Relaxed structures: NaLiAg2HfS4

Biaxial strain was applied to NaLiAg2HfS4 in the (001) plane. Positive strain is tensile. The atoms and the rest of the lattice relaxed, so that the only stress is the imposed one.

NaLiAg2HfS4 (P-42m), relaxed in SCAN (VASP):
{"group": "P-42m", "cell": {"a": 5.997, "c": 6.05}, "sites": [["Ag", "2f", 0, 0.5, 0.5], ["Hf", "1b", 0.5, 0.5, 0.5], ["Li", "1d", 0.5, 0.5, 0], ["Na", "1a", 0, 0, 0], ["S", "4n", 0.2767, 0.2767, 0.739]]}

NaLiAg2HfS4 (P-42m), relaxed in rev-vdW-DF2 (CP2K):
{"group": "P-42m", "cell": {"a": 6.055, "c": 6.128}, "sites": [["Ag", "2f", 0, 0.5, 0.5], ["Hf", "1b", 0.5, 0.5, 0.5], ["Li", "1d", 0.5, 0.5, 0], ["Na", "1a", 0, 0, 0], ["S", "4n", 0.2779, 0.2779, 0.7402]]}

NaLiAg2HfS4 (P-42m), -2% biaxial strain in the (001) plane, relaxed in r2SCAN (our DFT code):
{"group": "P-42m", "cell": {"a": 5.926, "c": 6.189}, "sites": [["Ag", "2f", 0, 0.5, 0.5], ["Hf", "1b", 0.5, 0.5, 0.5], ["Li", "1d", 0.5, 0.5, 0], ["Na", "1a", 0, 0, 0], ["S", "4n", 0.2755, 0.2755, 0.7393]]}

NaLiAg2HfS4 (P-42m), -2% biaxial strain in the (001) plane, relaxed in PBEsol (our DFT code):
{"group": "P-42m", "cell": {"a": 5.845, "c": 6.162}, "sites": [["Ag", "2f", 0, 0.5, 0.5], ["Hf", "1b", 0.5, 0.5, 0.5], ["Li", "1d", 0.5, 0.5, 0], ["Na", "1a", 0, 0, 0], ["S", "4n", 0.2725, 0.2725, 0.7377]]}

NaLiAg2HfS4 (P-42m), -2% biaxial strain in the (001) plane, relaxed in SCAN (VASP):
{"group": "P-42m", "cell": {"a": 5.875, "c": 6.135}, "sites": [["Ag", "2f", 0, 0.5, 0.5], ["Hf", "1b", 0.5, 0.5, 0.5], ["Li", "1d", 0.5, 0.5, 0], ["Na", "1a", 0, 0, 0], ["S", "4n", 0.2748, 0.2748, 0.7405]]}

NaLiAg2HfS4 (P-42m), -2% biaxial strain in the (001) plane, relaxed in rev-vdW-DF2 (CP2K):
{"group": "P-42m", "cell": {"a": 5.934, "c": 6.213}, "sites": [["Ag", "2f", 0, 0.5, 0.5], ["Hf", "1b", 0.5, 0.5, 0.5], ["Li", "1d", 0.5, 0.5, 0], ["Na", "1a", 0, 0, 0], ["S", "4n", 0.2759, 0.2759, 0.7412]]}

NaLiAg2HfS4 (P-42m), -1% biaxial strain in the (001) plane, relaxed in r2SCAN (our DFT code):
{"group": "P-42m", "cell": {"a": 5.986, "c": 6.148}, "sites": [["Ag", "2f", 0, 0.5, 0.5], ["Hf", "1b", 0.5, 0.5, 0.5], ["Li", "1d", 0.5, 0.5, 0], ["Na", "1a", 0, 0, 0], ["S", "4n", 0.2765, 0.2765, 0.7387]]}

NaLiAg2HfS4 (P-42m), -1% biaxial strain in the (001) plane, relaxed in PBEsol (our DFT code):
{"group": "P-42m", "cell": {"a": 5.904, "c": 6.117}, "sites": [["Ag", "2f", 0, 0.5, 0.5], ["Hf", "1b", 0.5, 0.5, 0.5], ["Li", "1d", 0.5, 0.5, 0], ["Na", "1a", 0, 0, 0], ["S", "4n", 0.2735, 0.2735, 0.7371]]}

NaLiAg2HfS4 (P-42m), -1% biaxial strain in the (001) plane, relaxed in SCAN (VASP):
{"group": "P-42m", "cell": {"a": 5.935, "c": 6.101}, "sites": [["Ag", "2f", 0, 0.5, 0.5], ["Hf", "1b", 0.5, 0.5, 0.5], ["Li", "1d", 0.5, 0.5, 0], ["Na", "1a", 0, 0, 0], ["S", "4n", 0.2761, 0.2761, 0.7397]]}

NaLiAg2HfS4 (P-42m), -1% biaxial strain in the (001) plane, relaxed in rev-vdW-DF2 (CP2K):
{"group": "P-42m", "cell": {"a": 5.994, "c": 6.169}, "sites": [["Ag", "2f", 0, 0.5, 0.5], ["Hf", "1b", 0.5, 0.5, 0.5], ["Li", "1d", 0.5, 0.5, 0], ["Na", "1a", 0, 0, 0], ["S", "4n", 0.2769, 0.2769, 0.7407]]}

NaLiAg2HfS4 (P-42m), +1% biaxial strain in the (001) plane, relaxed in r2SCAN (our DFT code):
{"group": "P-42m", "cell": {"a": 6.107, "c": 6.073}, "sites": [["Ag", "2f", 0, 0.5, 0.5], ["Hf", "1b", 0.5, 0.5, 0.5], ["Li", "1d", 0.5, 0.5, 0], ["Na", "1a", 0, 0, 0], ["S", "4n", 0.2786, 0.2786, 0.7375]]}

NaLiAg2HfS4 (P-42m), +1% biaxial strain in the (001) plane, relaxed in PBEsol (our DFT code):
{"group": "P-42m", "cell": {"a": 6.024, "c": 6.038}, "sites": [["Ag", "2f", 0, 0.5, 0.5], ["Hf", "1b", 0.5, 0.5, 0.5], ["Li", "1d", 0.5, 0.5, 0], ["Na", "1a", 0, 0, 0], ["S", "4n", 0.2754, 0.2754, 0.7359]]}

NaLiAg2HfS4 (P-42m), +1% biaxial strain in the (001) plane, relaxed in SCAN (VASP):
{"group": "P-42m", "cell": {"a": 6.055, "c": 6.011}, "sites": [["Ag", "2f", 0, 0.5, 0.5], ["Hf", "1b", 0.5, 0.5, 0.5], ["Li", "1d", 0.5, 0.5, 0], ["Na", "1a", 0, 0, 0], ["S", "4n", 0.2773, 0.2773, 0.738]]}

NaLiAg2HfS4 (P-42m), +1% biaxial strain in the (001) plane, relaxed in rev-vdW-DF2 (CP2K):
{"group": "P-42m", "cell": {"a": 6.115, "c": 6.091}, "sites": [["Ag", "2f", 0, 0.5, 0.5], ["Hf", "1b", 0.5, 0.5, 0.5], ["Li", "1d", 0.5, 0.5, 0], ["Na", "1a", 0, 0, 0], ["S", "4n", 0.2789, 0.2789, 0.7396]]}

NaLiAg2HfS4 (P-42m), +2% biaxial strain in the (001) plane, relaxed in r2SCAN (our DFT code):
{"group": "P-42m", "cell": {"a": 6.168, "c": 6.04}, "sites": [["Ag", "2f", 0, 0.5, 0.5], ["Hf", "1b", 0.5, 0.5, 0.5], ["Li", "1d", 0.5, 0.5, 0], ["Na", "1a", 0, 0, 0], ["S", "4n", 0.2796, 0.2796, 0.7368]]}

NaLiAg2HfS4 (P-42m), +2% biaxial strain in the (001) plane, relaxed in PBEsol (our DFT code):
{"group": "P-42m", "cell": {"a": 6.083, "c": 6.002}, "sites": [["Ag", "2f", 0, 0.5, 0.5], ["Hf", "1b", 0.5, 0.5, 0.5], ["Li", "1d", 0.5, 0.5, 0], ["Na", "1a", 0, 0, 0], ["S", "4n", 0.2764, 0.2764, 0.7352]]}

NaLiAg2HfS4 (P-42m), +2% biaxial strain in the (001) plane, relaxed in SCAN (VASP):
{"group": "P-42m", "cell": {"a": 6.115, "c": 5.981}, "sites": [["Ag", "2f", 0, 0.5, 0.5], ["Hf", "1b", 0.5, 0.5, 0.5], ["Li", "1d", 0.5, 0.5, 0], ["Na", "1a", 0, 0, 0], ["S", "4n", 0.2783, 0.2783, 0.7372]]}

NaLiAg2HfS4 (P-42m), +2% biaxial strain in the (001) plane, relaxed in rev-vdW-DF2 (CP2K):
{"group": "P-42m", "cell": {"a": 6.176, "c": 6.055}, "sites": [["Ag", "2f", 0, 0.5, 0.5], ["Hf", "1b", 0.5, 0.5, 0.5], ["Li", "1d", 0.5, 0.5, 0], ["Na", "1a", 0, 0, 0], ["S", "4n", 0.28, 0.28, 0.739]]}

NaLiAg2HfS4 (P-42m), +2% biaxial strain in the (001) plane, other dimensions held, relaxed in r2SCAN (our DFT code):
{"group": "P-42m", "cell": {"a": 6.168, "c": 6.109}, "sites": [["Ag", "2f", 0, 0.5, 0.5], ["Hf", "1b", 0.5, 0.5, 0.5], ["Li", "1d", 0.5, 0.5, 0], ["Na", "1a", 0, 0, 0], ["S", "4n", 0.28, 0.28, 0.7351]]}

NaLiAg2HfS4 (P-42m), +2% biaxial strain in the (001) plane, other dimensions held, relaxed in PBEsol (our DFT code):
{"group": "P-42m", "cell": {"a": 6.083, "c": 6.076}, "sites": [["Ag", "2f", 0, 0.5, 0.5], ["Hf", "1b", 0.5, 0.5, 0.5], ["Li", "1d", 0.5, 0.5, 0], ["Na", "1a", 0, 0, 0], ["S", "4n", 0.2767, 0.2767, 0.7333]]}

NaLiAg2HfS4 (P-42m), +2% biaxial strain in the (001) plane, other dimensions held, relaxed in SCAN (VASP):
{"group": "P-42m", "cell": {"a": 6.115, "c": 6.05}, "sites": [["Ag", "2f", 0, 0.5, 0.5], ["Hf", "1b", 0.5, 0.5, 0.5], ["Li", "1d", 0.5, 0.5, 0], ["Na", "1a", 0, 0, 0], ["S", "4n", 0.2787, 0.2787, 0.7351]]}

NaLiAg2HfS4 (P-42m), +2% biaxial strain in the (001) plane, other dimensions held, relaxed in rev-vdW-DF2 (CP2K):
{"group": "P-42m", "cell": {"a": 6.176, "c": 6.128}, "sites": [["Ag", "2f", 0, 0.5, 0.5], ["Hf", "1b", 0.5, 0.5, 0.5], ["Li", "1d", 0.5, 0.5, 0], ["Na", "1a", 0, 0, 0], ["S", "4n", 0.2803, 0.2803, 0.7372]]}
